Relaxed surfaces of AsInSe (Cmcm)

Miller indices refer to the conventional cell with roughly a = 4.1 Å, b = 21.8 Å, c = 4.0 Å. A slab's termination, or an adsorbate's site, needn't be the most stable one. Unless it was free, the lattice is the bulk crystal's, which may come from another functional.

A (170) slab (10 As, 10 In and 10 Se atoms), relaxed in r2SCAN+rVV10 with the first 12 atoms held:
30
Lattice="4.0368 0 0 0 18.2207 0 0 0 27.8571" pbc="T T F"
Se 1.009 4.194 11.889
As 1.009 14.412 12.193
In 1.009 11.716 12.339
In 3.028 3.384 13.159
As 3.028 0.688 13.305
Se 3.028 10.907 13.609
Se 1.009 7.896 14.248
As 1.009 18.115 14.552
In 1.009 15.419 14.698
In 3.028 7.087 15.519
As 3.028 4.391 15.664
Se 3.028 14.609 15.968
Se 1.009 15.175 7.963
In 3.028 13.681 8.482
As 3.028 11.087 8.638
Se 1.009 0.798 9.859
As 1.009 10.421 10.024
Se 3.028 7.642 10.499
In 3.028 17.798 10.777
As 3.028 15.098 10.876
In 1.009 6.879 11.804
In 3.028 11.924 16.053
As 1.009 3.705 16.981
In 1.009 1.004 17.08
Se 1.009 11.161 17.358
As 3.028 8.381 17.834
Se 3.028 18.005 17.998
As 1.009 7.716 19.219
In 1.009 5.122 19.375
Se 3.028 3.628 19.894
